Relaxed structures from a DFT study of C on O's site next to Ge on Ga's site in Ga2O3 (C2/m); on the O site with 3 Ga at 1.84 to 1.94 Å and the Ga site with 4 O at 1.84 to 1.87 Å

They can include metastable forms, forms that only their symmetry keeps from distorting, and reference structures, such as a clean host or a free molecule. Many lattices were held, and may come from another functional. Learned potentials proposed many of the starting structures, and made any amorphous part.

A supercell with the defect (1 C, 67 Ga, 1 Ge and 101 O atoms, charge +1), relaxed in r2SCAN:
170
Lattice="-3.3507 -4.5598 -11.2842 -1.3888 -12.1593 5.641 -10.8679 6.0797 -5.6454" pbc="T T T"
Ga -13.539 1.51 -15.275
O -13.036 -4.569 -13.487
O -13.039 -1.524 -13.499
O -13.074 1.501 -13.502
Ga -10.188 -3.046 -12.954
Ga -10.215 -0.031 -12.965
O -9.183 -4.559 -12.661
O -9.191 -1.524 -12.665
Ga -13.387 -6.084 -12.321
Ga -13.394 -3.045 -12.333
Ga -13.421 -0.014 -12.337
O -11.507 -6.09 -11.618
O -5.388 -4.562 -11.649
O -11.515 -3.044 -11.64
O -11.528 -0.006 -11.648
O -13.546 -7.621 -10.889
O -7.442 -6.084 -10.934
O -13.558 -4.574 -10.921
O -7.446 -3.044 -10.932
O -13.569 -1.519 -10.936
Ga -11.669 -10.649 -10.237
Ga -11.675 -7.573 -10.21
Ga -5.555 -6.086 -10.245
Ga -11.679 -4.559 -10.214
Ga -5.559 -3.041 -10.241
Ga -11.686 -1.527 -10.244
Ga -11.691 1.495 -10.246
O -9.771 1.506 -9.964
O -3.644 -6.093 -9.946
O -9.77 -4.561 -9.915
O -9.78 -1.527 -9.918
O -9.784 -7.604 -9.808
Ga -8.758 -9.128 -9.623
Ga -8.766 -6.073 -9.618
Ga -8.777 -3.042 -9.618
Ga -8.775 -0.018 -9.634
O -12.056 -12.157 -9.098
O -5.909 -7.608 -9.088
O -5.911 -4.568 -9.092
O -12.05 -3.033 -9.078
O -5.916 -1.522 -9.085
O -12.043 0.002 -9.083
O -11.896 3.087 -9.139
O -12.009 -6.078 -9.03
O -11.971 -9.107 -8.941
O -8.313 0.011 -7.859
O -8.329 -12.164 -7.848
O -8.308 -9.143 -7.846
O -8.292 -6.065 -7.845
O -8.296 -3.026 -7.846
Ga -5.438 -13.679 -7.299
Ga -5.407 -10.653 -7.31
Ga -5.444 -7.614 -7.309
Ga -5.459 -4.57 -7.315
Ga -11.571 -3.026 -7.304
Ga -5.464 -1.52 -7.309
Ga -11.572 0.003 -7.306
Ga -11.563 3.051 -7.32
Ge -11.52 -9.112 -7.212
Ga -11.541 -6.081 -7.241
O -10.559 4.567 -7.057
O -4.418 -12.176 -7.011
O -10.612 -10.645 -7.032
O -4.429 -9.123 -7.018
O -4.455 -6.088 -7.019
O -10.565 -4.525 -7.009
O -4.473 -3.045 -7.023
O -10.572 -1.508 -7.016
O -10.578 1.527 -7.038
Ga -8.667 -13.688 -6.686
Ga -8.616 -10.657 -6.68
Ga -8.634 -7.598 -6.694
Ga -8.655 -4.541 -6.684
Ga -2.587 -3.062 -6.718
Ga -8.668 -1.51 -6.686
Ga -8.677 1.522 -6.704
C -10.621 -7.614 -6.44
O -12.933 -9.189 -6.069
O -6.776 -13.687 -6.002
O -6.733 -10.675 -6.005
O -6.783 -7.61 -6.003
O -12.976 -6.046 -5.991
O -6.762 -4.538 -5.99
O -6.786 -1.504 -5.994
O -6.795 1.541 -6.019
O -8.829 -12.171 -5.296
O -2.706 -4.549 -5.28
O -8.831 -3.021 -5.275
O -2.737 -1.547 -5.288
O -8.84 0.011 -5.293
O -8.839 3.047 -5.312
O -8.743 -9.247 -5.249
O -8.752 -5.983 -5.245
O -10.981 -7.619 -4.897
Ga -13.161 -7.568 -4.666
Ga -6.93 -12.167 -4.599
Ga -6.906 -9.135 -4.585
Ga -6.917 -6.063 -4.578
Ga -6.957 -3.036 -4.589
Ga -6.962 0.003 -4.597
Ga -6.951 3.036 -4.615
O -5.04 -15.203 -4.275
O -5.024 -12.167 -4.27
O -5.014 -9.115 -4.277
O -5.023 -6.082 -4.269
O -11.166 -4.557 -4.286
O -5.052 -3.04 -4.263
O -11.165 -1.523 -4.264
O -5.056 0.012 -4.272
O -11.158 1.514 -4.283
Ga -4.045 -13.687 -3.97
Ga -4.035 -10.644 -3.981
Ga -10.105 -9.184 -4.03
Ga -4.022 -7.598 -3.973
Ga -10.11 -6.027 -4.026
Ga -4.049 -4.553 -3.981
Ga -10.165 -3.034 -3.97
Ga -4.08 -1.514 -3.98
Ga -10.166 -0.004 -3.977
Ga -10.165 3.032 -3.988
O -7.265 -10.655 -3.429
O -7.292 -7.602 -3.442
O -7.283 -4.548 -3.404
O -7.305 -1.515 -3.428
O -7.313 1.527 -3.446
O -9.758 -9.086 -2.255
O -3.586 -13.689 -2.194
O -3.585 -10.63 -2.204
O -3.564 -7.594 -2.198
O -9.753 -6.106 -2.242
O -3.557 -4.548 -2.211
O -9.683 -3.056 -2.191
O -3.561 -1.518 -2.219
O -3.563 1.516 -2.209
Ga -6.822 -10.638 -1.655
Ga -6.82 -7.595 -1.67
Ga -6.83 -1.518 -1.655
Ga -6.822 -4.552 -1.633
O -5.847 -12.168 -1.358
O -5.833 -9.114 -1.366
O -5.829 -6.075 -1.36
O -11.956 -4.557 -1.364
O -5.836 -3.032 -1.321
Ga -3.953 -12.145 -1.065
Ga -3.928 -9.113 -1.039
Ga -10.057 -7.599 -1.041
Ga -3.919 -6.075 -1.047
Ga -10.057 -4.561 -1.033
Ga -3.918 -3.035 -1.049
Ga -3.925 -0.001 -1.05
O -2.043 -9.114 -0.353
O -8.175 -7.591 -0.378
O -2.036 -6.076 -0.356
O -2.031 -3.037 -0.376
O -8.162 -4.568 -0.306
O -4.112 -10.63 0.37
O -4.093 -7.594 0.361
O -10.208 -6.061 0.367
O -4.087 -4.556 0.352
Ga -2.219 -10.626 1.038
Ga -2.205 -7.601 1.048
Ga -2.197 -4.567 1.042
O -6.442 -9.11 1.369
O -6.427 -6.077 1.378
Ga -5.45 -10.629 1.666
Ga -5.431 -7.601 1.658
O -2.459 -12.186 2.192
O -2.558 -9.123 2.211
O -2.553 -6.084 2.206
Ga -2.084 -12.152 3.99
